Relaxed surfaces of Ir2S3Ge3 (R-3)

Miller indices refer to the conventional cell with roughly a = 11.7 Å, c = 7.2 Å. A slab's termination, or an adsorbate's site, needn't be the most stable one. Unless it was free, the lattice is the bulk crystal's, which may come from another functional.

A (02-21) slab (18 Ge, 12 Ir and 18 S atoms), relaxed in r2SCAN+rVV10 with the first 16 atoms held:
48
Lattice="8.3258 0 0 -0.0419 8.3257 0 0 0 25.6675" pbc="T T F"
S 5.451 1.208 11.323
Ge 3.061 1.286 11.337
Ge 5.348 6.915 11.342
S 2.958 6.993 11.356
Ge 1.396 4.092 12.497
S 0.08 1.163 12.61
S 7.104 4.111 12.571
Ge 0.036 7.099 12.688
Ir 2.144 2.009 13.421
Ir 6.307 2.009 13.421
Ir 2.123 6.171 13.421
Ir 6.286 6.171 13.421
S 4.209 2.854 14.232
Ge 4.211 5.244 14.154
S 5.469 8.232 14.27
Ge 2.851 8.25 14.345
Ge 1.36 2.802 6.977
S 7.171 2.832 7.195
S 1.345 5.364 7.163
Ge 7.474 5.072 7.511
S 2.913 8.286 8.32
S 4.18 5.314 8.536
Ge 5.261 8.302 8.541
Ge 4.191 3.102 8.853
Ir 2.137 2.061 9.224
Ir 6.255 6.215 9.215
Ir 6.268 2.065 9.276
Ir 2.086 6.201 9.289
Ge 0.062 1.114 9.907
S 0.005 7.079 10.045
S 1.285 4.086 10.101
Ge 7.051 4.115 10.222
Ge 1.268 2.769 15.493
S 7.197 2.835 15.467
S 1.28 5.347 15.458
Ge 7.172 5.388 15.492
S 4.207 5.271 16.777
S 2.889 8.236 16.785
Ge 5.435 8.229 16.804
Ge 4.222 2.891 16.854
Ir 6.357 2.013 17.409
Ir 2.038 6.09 17.436
Ir 2.08 2.02 17.54
Ir 6.32 6.08 17.541
Ge 0.022 0.963 18.081
S 0.024 6.984 18.199
Ge 7.222 3.997 18.336
S 1.364 4.039 18.44

A (02-21) slab (18 Ge, 12 Ir and 18 S atoms), relaxed in r2SCAN+rVV10:
48
Lattice="8.3258 0 0 -0.0419 8.3257 0 0 0 26.8129" pbc="T T F"
S 8.107 2.791 7.689
Ge -0.003 5.192 7.935
S 2.892 8.28 8.33
S 4.176 5.289 8.484
Ge 5.34 8.28 8.476
Ge 4.238 3.029 8.707
Ir 6.306 6.195 9.203
Ir 2.141 2.019 9.267
Ir 6.346 2.03 9.306
Ir 2.049 6.16 9.3
Ge 0.079 1.097 10.086
S 1.342 4.072 10.14
S 0.017 7.066 10.093
Ge 7.002 4.104 10.215
S 5.446 1.187 11.306
Ge 3.036 1.266 11.297
Ge 5.363 6.885 11.291
S 2.974 7.008 11.356
Ge 1.405 4.097 12.485
S 0.08 1.153 12.634
S 7.108 4.114 12.591
Ge 0.037 7.089 12.666
Ir 2.144 2.009 13.406
Ir 6.307 2.009 13.406
Ir 2.123 6.171 13.406
Ir 6.286 6.171 13.406
Ge 4.21 5.254 14.147
S 4.209 2.864 14.179
S 5.464 8.229 14.222
Ge 2.841 8.246 14.328
Ge 1.252 2.751 15.516
S 7.169 2.83 15.506
S 1.273 5.335 15.457
Ge 7.209 5.458 15.522
Ge 5.571 8.238 16.598
Ge 4.21 2.92 16.727
S 4.23 5.277 16.72
S 2.904 8.271 16.673
Ir 2.148 1.998 17.546
Ir 6.269 1.987 17.507
Ir 2.198 6.182 17.513
Ir 6.266 6.148 17.61
Ge 0.051 0.988 18.105
Ge 7.233 4.063 18.337
S 0.071 7.054 18.329
S 1.354 4.062 18.483
Ge 4.249 7.151 18.878
S 4.507 1.226 19.124

A (10-11) slab (12 Ge, 8 Ir and 12 S atoms), relaxed in r2SCAN+rVV10 with the first 13 atoms held:
32
Lattice="7.1983 0 0 -2.3833 6.7923 0 0 0 25.3049" pbc="T T F"
Ge -1.375 4.779 10.328
S 0.06 6.691 10.373
S 6.294 0.749 11.259
Ir 1.264 1.783 11.286
S 3.433 2.818 11.313
Ir 3.672 5.18 11.286
S 0.085 3.668 12.198
Ge 1.521 5.58 12.243
Ge 4.762 1.873 13.062
S 1.522 0.624 13.375
Ge 4.769 5.319 13.414
Ir 3.672 0.102 14.237
Ir -1.119 3.499 14.237
Ge 0.117 5.207 7.301
Ge 2.565 2.095 7.38
S 4.051 4.009 7.469
Ir 3.575 0.127 8.403
Ir -1.044 3.474 8.408
Ge 2.631 5.046 9.066
S 1.086 2.897 9.184
Ge 4.956 1.721 9.525
S 3.427 6.378 15.03
Ge 0.175 1.67 15.051
Ge 0.172 5.148 15.593
S 4.804 3.352 16.221
Ge 3.436 1.339 16.284
Ir 3.69 5.28 16.956
Ir 1.232 1.795 17.107
S 1.606 4.127 17.159
S -1.377 6.254 17.266
S 4.88 0.291 17.931
Ge 6.171 2.222 17.962

A (3-2-12) slab (24 Ge, 16 Ir and 24 S atoms), relaxed in r2SCAN+rVV10 with the first 26 atoms held:
64
Lattice="8.3258 0 0 4.121 13.1443 0 0 0 25.0394" pbc="T T F"
Ge 8.403 3.219 10.628
S 4.209 7.578 10.8
S 9.614 10.343 11.199
Ge 7.224 10.421 11.188
Ge 1.438 0.306 11.399
S 7.145 0.347 11.464
Ir 2.165 2.571 11.617
Ir 6.328 2.571 11.617
Ge 2.892 4.835 11.835
S 5.511 4.794 11.77
S 7.163 7.943 12.035
Ge 9.553 7.865 12.046
S 4.242 10.708 12.433
Ge 4.253 1.923 12.606
Ir 6.307 11.767 12.935
Ir 10.47 11.767 12.935
Ge 4.241 8.466 13.264
S 8.372 12.825 13.437
S 1.33 2.446 13.836
Ge 7.266 2.524 13.824
Ge 5.601 5.553 14.036
S 2.983 5.594 14.101
Ir 6.328 7.818 14.254
Ir 10.491 7.818 14.254
S 9.674 10.042 14.407
Ge 7.055 10.083 14.472
S 4.269 0.412 7.42
Ir 6.421 1.344 7.8
Ir 2.185 1.316 8.034
Ge 8.434 11.346 8.119
S 8.456 2.379 8.214
Ge 3.127 5.013 8.555
S 5.495 5.045 8.598
S 7.11 8.218 8.772
Ge 9.528 8.295 8.914
Ir 6.381 10.429 9.018
Ir 10.42 10.49 9.104
S 5.486 12.623 9.063
Ge 11.253 12.709 9.133
Ge 5.498 2.754 9.402
S 3.076 2.77 9.477
S 8.393 5.439 9.891
Ge 4.234 9.792 9.92
Ir 2.13 6.518 10.265
Ir 6.317 6.51 10.365
S 7.258 0.035 14.62
Ge 1.322 0.008 14.672
Ge 8.412 6.98 14.998
S 4.283 2.792 15.098
Ir 2.184 3.874 15.541
Ir 6.352 3.854 15.634
Ge 4.317 0.546 15.889
S 8.422 4.949 15.945
S 5.414 7.723 16.481
Ge 2.9 7.853 16.585
S 7.142 10.894 16.714
Ir 10.563 12.962 16.745
Ge 9.551 10.775 16.757
Ir 6.306 13.14 16.838
Ge 5.152 5.487 16.923
Ge 7.303 2.062 16.971
S 1.412 2.206 17.116
S 2.925 5.385 17.292
Ge 4.24 12.487 17.756

A (4-3-11) slab (24 Ge, 16 Ir and 24 S atoms), relaxed in r2SCAN+rVV10 with the first 22 atoms held:
64
Lattice="8.3258 0 0 4.0792 13.1838 0 0 0 25.2254" pbc="T T F"
Ir 6.14 10.594 10.85
Ir 10.303 10.594 10.85
Ge 4.085 5.653 11.52
S 1.222 1.216 11.759
Ge 6.93 1.152 11.801
S 8.204 10.097 11.91
S 9.489 4.425 12.048
Ge 7.099 4.437 12.126
Ir 6.161 6.645 12.164
Ir 10.324 6.645 12.164
Ge 5.222 8.852 12.202
S 2.833 8.864 12.28
S 4.117 3.192 12.418
Ge 5.392 12.138 12.527
S 11.099 12.073 12.569
Ge 8.236 7.636 12.808
Ir 2.019 2.695 13.478
Ir 6.182 2.695 13.478
Ge 8.206 10.937 14.149
Ge 2.725 6.436 14.429
S 5.343 6.5 14.388
S 8.246 2.197 14.539
S 8.278 5.527 7.333
Ir 1.925 5.395 8.344
Ir 6.404 5.305 8.498
Ge 6.942 9.207 8.903
Ge 8.375 0.17 9.12
S 9.479 9.172 9.108
S 4.128 4.89 9.246
Ge 1.183 3.537 9.524
S 9.446 12.381 9.511
Ir 6.289 1.328 9.581
Ir 2.038 1.348 9.672
S 7.111 3.536 9.702
S 4.069 11.026 9.683
Ge 7.167 12.45 9.739
Ge 4.127 2.425 9.943
Ge 9.514 6.996 9.908
S 6.979 6.908 9.975
S 5.27 9.725 14.709
Ge 11.218 9.684 14.758
Ir 10.271 11.914 14.799
Ir 6.121 11.962 14.84
S 2.901 0.957 14.886
Ge 5.298 0.993 14.926
S 2.872 4.148 15.146
Ge 5.399 4.23 15.113
S 8.218 8.46 15.061
Ge 4.024 12.958 15.253
Ir 6.135 7.972 16.103
Ir 10.316 7.916 16.184
Ge 8.221 3.161 16.773
S 9.425 11.749 17.02
Ge 7.012 11.95 17.087
S 5.351 1.84 17.243
Ge 2.985 1.672 17.313
Ir 2.033 3.914 17.253
Ir 6.074 4.087 17.317
Ge 9.313 6.041 17.299
S 4.046 7.48 17.274
S 7.019 6.208 17.474
Ge 9.159 9.532 17.53
Ge 3.994 5.162 17.831
S 6.878 9.537 17.849

A (02-21) slab (36 Ge, 24 Ir and 36 S atoms), relaxed in r2SCAN+rVV10:
96
Lattice="8.3258 0 0 0.0837 16.6514 0 0 0 26.8415" pbc="T T F"
Ge 2.905 15.266 6.977
S 5.45 15.264 7.149
S 2.848 1.133 7.188
Ge 5.088 0.819 7.495
S 8.357 13.705 8.27
Ge 8.321 2.991 8.521
S 8.317 5.401 8.45
Ge 0.061 11.336 8.538
S 5.353 4.155 8.571
S 5.393 12.376 8.591
Ge 3.1 4.138 8.753
Ge 3.125 12.369 8.829
Ir 6.228 2.039 9.204
Ir 2.133 14.492 9.19
Ir 2.082 2.052 9.261
Ir 2.023 6.142 9.318
Ir 6.313 10.379 9.311
Ir 6.282 14.505 9.268
Ir 6.27 6.127 9.426
Ir 2.024 10.402 9.461
Ge 1.209 16.578 9.888
S 4.137 6.991 10.047
Ge 1.158 8.278 10.034
Ge 4.146 9.516 9.987
S 7.166 16.599 10.024
S 7.106 8.271 10.087
S 4.165 15.319 10.071
Ge 4.123 1.264 10.225
S 1.221 2.888 11.33
Ge 6.948 2.913 11.335
Ge 1.316 13.619 11.305
S 7.079 13.649 11.336
Ge 1.281 5.314 11.366
S 7.016 5.328 11.418
S 1.191 11.234 11.411
Ge 7.004 11.244 11.361
Ge 4.156 15.179 12.444
Ge 4.133 6.975 12.473
S 4.16 9.535 12.497
S 4.121 1.205 12.582
S 1.208 8.245 12.637
S 1.248 16.564 12.578
Ge 7.192 16.574 12.643
Ge 7.144 8.262 12.656
Ir 2.019 2.009 13.421
Ir 6.182 2.009 13.421
Ir 2.058 6.177 13.438
Ir 6.206 6.178 13.449
Ir 2.061 10.334 13.421
Ir 6.223 10.334 13.421
Ir 2.063 14.492 13.404
Ir 6.241 14.491 13.392
Ge 5.254 4.094 14.199
S 2.913 12.424 14.204
Ge 5.303 12.407 14.185
S 8.242 2.812 14.259
S 2.873 4.105 14.263
S 8.287 11.134 14.345
Ge 8.29 5.49 14.398
Ge 8.313 13.694 14.369
S 2.93 9.434 15.431
S 5.431 15.341 15.423
S 2.817 1.129 15.512
Ge 5.415 1.104 15.507
Ge 2.805 7.05 15.537
S 5.368 7.02 15.505
Ge 5.443 9.424 15.48
Ge 2.84 15.355 15.476
Ge 8.24 2.753 16.617
S 5.281 4.07 16.817
S 8.282 5.349 16.771
Ge 2.963 12.39 16.807
S 5.341 12.397 16.755
S 8.31 13.677 16.795
Ge 8.301 11.153 16.854
Ge 2.912 4.091 16.954
Ir 2.097 10.267 17.38
Ir 6.177 14.541 17.415
Ir 6.134 10.29 17.531
Ir 2.098 14.526 17.523
Ir 1.956 1.965 17.581
Ir 6.136 1.978 17.638
Ir 6.165 6.163 17.574
Ir 1.988 6.177 17.652
Ge 0.996 8.299 18.012
Ge 1.021 16.53 18.089
Ge 4.042 1.026 18.321
S 7.053 8.292 18.251
Ge 4.06 9.332 18.303
S 7.094 16.513 18.271
S 4.13 15.267 18.391
S 4.09 6.964 18.572
Ge 7.275 3.198 19.347
S 1.189 2.884 19.654
S 6.996 5.405 19.693
Ge 1.216 5.403 19.865
